Relaxed surfaces of SnBi4Te7 (P-3m1)

Miller indices refer to the conventional cell with roughly a = 4.3 Å, c = 23.8 Å. A slab's termination, or an adsorbate's site, needn't be the most stable one. Unless it was free, the lattice is the bulk crystal's, which may come from another functional.

A (0001) slab (4 Bi, 1 Sn and 7 Te atoms), relaxed in r2SCAN+rVV10 with the first 6 atoms held:
12
Lattice="4.4064 0 0 -2.2032 3.8161 0 0 0 36.1018" pbc="T T F"
Bi 2.203 1.272 13.007
Te 0 2.544 14.714
Te 0 0 17.662
Bi 2.203 1.272 19.361
Te 0 2.544 21.416
Sn 0 0 23.267
Te 2.203 1.272 7.241
Bi 0 2.544 8.939
Te 0 0 10.981
Te 2.203 1.272 25.106
Bi 0 2.544 27.176
Te 0 0 28.859

A (10-14) slab (16 Bi, 4 Sn and 28 Te atoms), relaxed in r2SCAN+rVV10 with the first 24 atoms held:
48
Lattice="4.4064 0 0 0 28.942 0 0 0 24.7587" pbc="T T F"
Te 2.203 2.749 10.472
Te 0 14.967 10.57
Bi 0 0.635 10.657
Te 2.203 27.16 10.654
Bi 2.203 8.046 10.766
Te 0 10.446 10.758
Bi 2.203 12.845 10.751
Sn 0 24.917 10.758
Te 0 5.925 10.946
Bi 0 20.256 10.86
Te 2.203 22.673 10.863
Te 2.203 18.142 11.044
Te 0 0.737 13.714
Te 2.203 12.954 13.813
Te 0 25.148 13.896
Bi 2.203 27.564 13.899
Bi 0 6.034 14.008
Te 2.203 8.433 14
Bi 0 10.832 13.993
Sn 2.203 22.904 14
Bi 2.203 18.244 14.102
Te 0 20.66 14.105
Te 2.203 3.912 14.188
Te 0 16.129 14.287
Te 0 4.895 7.315
Te 2.203 17.06 7.342
Te 0 0.287 7.465
Bi 2.203 2.955 7.513
Te 2.203 12.492 7.546
Bi 0 15.119 7.598
Sn 2.203 27.222 7.661
Te 2.203 8.048 7.828
Bi 0 10.307 7.81
Te 0 24.734 7.798
Te 0 20.257 7.883
Bi 2.203 22.448 7.917
Bi 0 25.372 16.842
Bi 2.203 8.572 16.948
Te 0 10.831 16.931
Te 2.203 27.564 16.876
Te 2.203 23.087 16.961
Sn 0 20.599 17.098
Bi 2.203 3.759 17.161
Te 0 6.386 17.213
Bi 0 15.924 17.246
Te 2.203 18.592 17.294
Te 0 1.819 17.417
Te 2.203 13.983 17.444

A (10-13) slab (24 Bi, 6 Sn and 42 Te atoms), relaxed in r2SCAN+rVV10 with the first 26 atoms held:
72
Lattice="8.8129 0 0 2.2032 27.1238 0 0 0 24.8386" pbc="T T F"
Sn 4.406 25.513 10.69
Sn 8.813 25.513 10.69
Te 2.203 23.298 11.061
Te 6.61 23.298 11.061
Bi 4.406 20.898 11.347
Bi 8.813 20.898 11.347
Te 4.406 15.612 11.692
Te 8.813 15.612 11.692
Te 2.203 18.821 11.783
Te 6.61 18.821 11.783
Bi 2.203 13.527 12.125
Bi 6.61 13.527 12.125
Te 4.406 11.146 12.419
Te 8.813 11.146 12.419
Bi 2.203 8.765 12.714
Bi 6.61 8.765 12.714
Te 2.203 3.471 13.055
Te 6.61 3.471 13.055
Te 4.406 6.68 13.146
Te 8.813 6.68 13.146
Bi 4.406 1.393 13.491
Bi 8.813 1.393 13.491
Te 4.406 26.117 13.777
Te 8.813 26.117 13.777
Sn 2.203 23.902 14.149
Sn 6.61 23.902 14.149
Sn 2.2 26.973 7.51
Te 4.398 25.047 7.737
Te 8.824 25.084 7.736
Te 2.203 17.283 8.208
Te 6.604 17.285 8.22
Te 4.384 20.545 8.229
Bi 6.609 22.474 8.198
Bi 2.234 22.782 8.156
Te 8.845 20.485 8.368
Bi 4.407 15.376 8.743
Bi 8.807 15.384 8.742
Te 6.61 12.766 9.05
Te 2.204 12.766 9.05
Bi 4.406 10.546 9.412
Bi 8.813 10.548 9.413
Te 4.408 5.108 9.536
Te 8.813 5.069 9.517
Te 2.203 8.394 9.702
Te 6.613 8.394 9.701
Bi 2.225 3.22 10.083
Bi 6.592 3.223 10.079
Te 8.82 0.527 10.367
Te 4.403 0.5 10.492
Te 4.409 21.792 14.347
Te 8.806 21.765 14.472
Bi 2.221 19.069 14.759
Bi 6.588 19.072 14.756
Te 2.2 13.898 15.137
Te 6.61 13.898 15.137
Te 4.405 17.184 15.303
Te 8.813 17.223 15.321
Bi 4.407 11.745 15.427
Bi 8.812 11.744 15.426
Te 2.203 9.525 15.789
Te 6.609 9.526 15.788
Bi 4.406 6.916 16.096
Bi 8.819 6.908 16.096
Te 8.78 1.807 16.47
Te 4.429 1.747 16.609
Te 2.208 5.006 16.618
Te 6.61 5.009 16.631
Bi 4.407 26.942 16.64
Bi 8.782 26.633 16.682
Te 2.192 24.332 17.102
Te 6.618 24.368 17.102
Sn 8.816 22.442 17.329

A (10-11) slab (24 Bi, 6 Sn and 42 Te atoms), relaxed in r2SCAN+rVV10 with the first 30 atoms held:
72
Lattice="8.8129 0 0 2.2032 24.8837 0 0 0 25.8821" pbc="T T F"
Te 4.406 15.067 11.001
Te 8.813 15.067 11.001
Te 2.203 7.476 11.11
Te 6.61 7.476 11.11
Sn 2.203 23.713 11.056
Sn 6.61 23.713 11.056
Te 4.406 4.368 11.915
Te 8.813 4.368 11.915
Bi 2.203 13.184 11.996
Bi 6.61 13.184 11.996
Te 4.406 21.689 12.029
Te 8.813 21.689 12.029
Bi 2.203 2.494 12.912
Bi 6.61 2.494 12.912
Te 4.406 10.979 12.941
Te 8.813 10.979 12.941
Bi 2.203 19.463 12.971
Bi 6.61 19.463 12.971
Te 4.406 0.269 13.853
Te 8.813 0.269 13.853
Bi 2.203 8.773 13.886
Bi 6.61 8.773 13.886
Te 4.406 17.589 13.967
Te 8.813 17.589 13.967
Te 2.203 14.482 14.772
Te 6.61 14.482 14.772
Sn 4.406 23.128 14.827
Sn 8.813 23.128 14.827
Te 4.406 6.891 14.881
Te 8.813 6.891 14.881
Te 6.606 15.624 7.191
Te 2.201 15.693 7.253
Sn 4.403 24.195 7.571
Te 2.202 4.904 8.097
Te 6.614 4.96 8.108
Bi 4.398 13.991 8.237
Bi 8.815 13.991 8.239
Te 6.604 22.417 8.361
Te 2.212 22.456 8.357
Bi 4.432 3.298 9.14
Bi 8.79 3.295 9.137
Te 2.202 11.534 9.29
Te 6.609 11.54 9.29
Bi 4.439 20.377 9.38
Bi 8.805 20.083 9.512
Te 2.21 0.777 10.113
Te 6.587 18.244 10.105
Bi 4.406 9.502 10.242
Bi 8.811 9.498 10.243
Te 6.608 0.787 10.26
Te 2.231 18.223 10.253
Te 2.176 3.734 15.629
Bi 4.408 12.46 15.64
Bi 8.813 12.456 15.64
Te 6.612 21.171 15.622
Te 6.633 3.713 15.778
Te 2.196 21.18 15.77
Bi 4.414 1.874 16.37
Bi 8.78 1.581 16.502
Te 2.204 10.423 16.592
Te 6.61 10.418 16.592
Bi 4.429 18.662 16.745
Bi 8.788 18.66 16.742
Te 4.398 24.385 17.525
Te 8.819 24.425 17.521
Bi 4.405 7.966 17.643
Bi 8.821 7.966 17.645
Te 6.605 16.998 17.774
Te 2.204 17.054 17.786
Sn 2.207 22.646 18.311
Te 2.206 6.264 18.629
Te 6.613 6.333 18.691
